Relaxed surfaces of LiTaI6 (R-3)

Miller indices refer to the conventional cell with roughly a = 7.0 Å, c = 19.9 Å. A slab's termination, or an adsorbate's site, needn't be the most stable one. Unless it was free, the lattice is the bulk crystal's, which may come from another functional.

A (02-21) slab (24 I, 4 Li and 4 Ta atoms), relaxed in r2SCAN+rVV10 with the first 13 atoms held:
32
Lattice="7.073 0 0 -3.5365 13.0582 0 0 0 28.2841" pbc="T T F"
I 2.371 7.299 11.759
I -2.257 10.556 12.341
Ta 0 12.1 12.63
I 5.793 0.587 12.918
I 1.166 3.844 13.5
I -1.091 6.952 13.949
Li 3.537 8.596 14.142
I 1.091 10.24 14.336
I 2.371 0.291 14.784
I 4.816 3.548 15.366
Ta 0 5.092 15.655
I 2.257 6.637 15.943
I -2.371 9.894 16.525
I 4.512 4.508 7.449
I 2.124 7.62 7.714
I 1.102 4.411 9.418
Ta 3.44 5.852 9.482
I -1.659 7.745 9.499
Li 0.885 8.454 9.949
I 1.19 11.06 10.32
I 2.413 0.925 10.882
I 4.585 4.266 11.325
Li 0.103 2.501 11.395
I 2.501 13.003 16.903
Li 3.626 1.284 17.131
I 1.154 3.22 17.312
I -1.117 6.312 17.774
I 1.291 9.597 18.396
Ta 3.467 11.079 18.788
I -1.271 12.713 18.95
I -2.399 9.305 20.382
I 2.381 12.523 20.757

A (11-20) slab (18 I, 3 Li and 3 Ta atoms), relaxed in r2SCAN+rVV10 with the first 8 atoms held:
24
Lattice="7.633 0 0 1.0789 10.3502 0 0 0 26.4863" pbc="T T F"
I 1.304 0.877 11.963
I 4.649 7.648 12.077
I 6.74 4.346 12.152
Li 3.816 0 13.243
Ta 4.356 5.175 13.243
I 1.972 6.004 14.334
I 4.063 2.702 14.409
I 7.408 9.474 14.523
I 7.387 9.62 7.444
I 0.283 2.641 8.551
I 3.482 9.664 8.596
Ta 0.045 0.046 9.626
Li 0.633 5.151 9.996
I 5.299 0.851 10.831
I 8.414 7.879 10.796
I 3.105 4.277 10.948
I 5.607 6.073 15.538
I 0.298 2.471 15.69
I 3.413 9.499 15.655
Li 8.079 5.199 16.491
Ta 8.667 10.304 16.86
I 5.23 0.686 17.89
I 8.429 7.709 17.935
I 1.325 0.73 19.043

A (2-1-13) slab (24 I, 4 Li and 4 Ta atoms), relaxed in r2SCAN+rVV10 with the first 9 atoms held:
32
Lattice="7.633 0 0 3.2771 11.8044 0 0 0 27.7569" pbc="T T F"
Ta 6.554 10.895 12.328
I 8.938 10.278 13.552
I 6.847 2.406 13.717
I 7.858 6.181 13.652
Li 2.738 7.716 13.878
I 2.984 1.222 14.04
I 5.25 9.251 14.105
I 4.17 5.155 14.205
Ta 6.554 4.538 15.429
I 4.611 6.969 7.274
I 3.906 3.162 7.469
I 8.64 5.709 7.548
Li 6.606 6.702 9.002
Ta 3.262 5.232 9.057
I 4.6 0.736 10.493
I 5.664 4.717 10.505
I 6.976 8.845 10.531
I 2.97 7.424 10.681
I 1.936 3.725 10.854
Li 6.971 2.129 11.021
I 4.188 11.471 11.006
I 1.3 3.83 16.632
I 2.543 7.856 16.757
I 3.525 11.618 16.753
Li 2.78 1.086 16.915
I 6.278 6.574 17.13
I 5.2 2.845 17.157
I 7.488 10.523 17.235
Ta 9.893 9.934 18.658
I 4.626 9.365 19.74
I 6.132 0.252 20.22
I 8.535 8.209 20.2

A (11-23) slab (24 I, 4 Li and 4 Ta atoms), relaxed in r2SCAN+rVV10 with the first 15 atoms held:
32
Lattice="7.633 0 0 3.2771 11.8044 0 0 0 29.67" pbc="T T F"
I 4.649 7.23 12.917
I 3.463 3.164 13.018
I 5.66 11.211 13.083
Ta 1.079 1.82 13.285
I 7.408 4.232 13.486
I 6.328 0.475 13.552
I 8.419 8.213 13.652
Li 4.895 4.998 14.835
I 1.372 1.783 16.018
I 3.463 9.521 16.118
I 2.383 5.764 16.184
Ta 8.712 8.177 16.385
I 7.408 10.589 16.587
I 6.328 6.833 16.652
I 5.142 2.766 16.753
I 4.033 7.718 7.478
I 5.416 4.964 9.722
I 6.694 8.807 9.968
Ta 4.307 7.494 10.158
I 1.872 6.221 10.296
I 0.806 1.819 10.486
I 2.98 9.869 10.515
Li 7.729 4.332 10.845
Li 8.192 10.369 12.005
Li 4.89 11.482 17.959
I 9.021 8.1 19.062
I 6.807 0.258 19.233
I 7.87 4.014 19.201
Ta 5.532 2.787 19.592
I 4.128 5.063 19.743
I 3.145 1.27 19.761
I 5.835 2.553 22.231

A (10-10) slab (36 I, 6 Li and 6 Ta atoms), relaxed in r2SCAN+rVV10 with the first 24 atoms held:
48
Lattice="7.073 0 0 0 19.3463 0 0 0 29.1267" pbc="T T F"
Li 0 3.224 11.534
I 4.816 11.327 11.49
Ta 0 12.898 11.534
I 2.446 1.57 11.6
I 2.257 14.468 11.577
I 4.702 17.776 11.643
I 1.091 11.327 13.509
I 5.907 14.468 13.466
I 1.28 17.776 13.532
Ta 3.537 0 13.575
I 5.793 1.57 13.619
I 5.982 8.019 13.641
Li 3.537 9.673 13.575
I 1.166 4.878 13.684
I 2.371 1.57 15.508
I 4.816 4.878 15.574
Ta 0 6.449 15.617
Li 0 16.122 15.617
I 4.627 17.776 15.551
I 2.257 8.019 15.66
I 4.702 11.327 15.726
I 2.446 14.468 15.683
I 5.907 8.019 17.55
I 1.091 4.878 17.593
I 2.144 7.65 7.333
I 4.704 4.674 7.51
I 5.371 8.177 9.172
Ta 3.493 6.186 9.339
I 6.136 14.388 9.344
I 1.243 4.595 9.365
Li 0.898 8.737 9.435
I 1.246 11.375 9.527
Li 4.678 15.248 11.269
I 4.669 4.885 11.394
I 2.303 7.751 11.411
I 6.004 1.61 17.648
I 1.313 11.31 17.622
I 5.775 14.478 17.624
Li 3.578 2.901 17.704
I 1.126 17.852 17.734
Ta 3.474 12.87 17.82
I 4.724 11.34 19.618
I 2.381 14.522 19.591
I 4.79 17.805 19.631
I 2.224 1.633 19.75
Ta 6.961 19.323 19.803
I 5.87 1.711 21.522
I 1.09 17.817 21.654

A (01-12) slab (18 I, 3 Li and 3 Ta atoms), relaxed in r2SCAN+rVV10 with the first 10 atoms held:
24
Lattice="7.073 0 0 0 7.633 0 0 0 30.1962" pbc="T T F"
I 5.907 1.372 12.396
I 4.702 5.142 12.625
I 1.28 4.131 14.221
I 2.446 0.186 14.269
Li 0 1.618 15.098
Ta 3.537 5.435 15.098
I 4.627 3.051 15.927
I 5.793 6.738 15.975
I 2.371 5.728 17.571
I 1.166 1.865 17.8
I 1.081 0.751 7.447
I 4.74 7.401 9.041
I 5.876 3.468 9.052
Ta 7.048 1.112 9.867
Li 3.501 5.054 10.124
I 2.201 2.427 10.772
I 1.024 6.333 10.756
I 4.872 0.81 19.424
I 6.049 4.536 19.44
Li 3.572 5.815 20.072
Ta 0.025 2.125 20.329
I 1.197 7.402 21.144
I 2.333 3.469 21.156
I 5.992 2.486 22.749

A (10-11) slab (18 I, 3 Li and 3 Ta atoms), relaxed in r2SCAN+rVV10 with the first 12 atoms held:
24
Lattice="7.073 0 0 -3.5365 6.7643 0 0 0 31.857" pbc="T T F"
I 5.907 2.081 11.738
I -2.446 5.864 12.728
Li 0 4.307 13.29
I 2.446 2.75 13.852
I 1.166 6.533 14.841
I -1.28 3.359 15.777
Ta 3.537 1.849 16.21
I 1.28 0.339 16.642
I 2.371 3.929 17.578
I 4.627 0.948 18.567
Li 3.537 6.156 19.129
I -1.091 4.599 19.691
I 5.974 0.752 7.891
I -2.167 4.848 8.838
Li 4.592 2.289 9.457
I 2.066 1.696 9.844
Ta -3.492 6.696 10.385
I 1.319 5.272 10.772
I 1.135 1.605 20.611
I 2.248 5.148 21.568
Ta -0.077 3.659 22.171
I 4.821 2.126 22.444
I -1.163 5.763 23.403
I 1.152 2.72 24.355
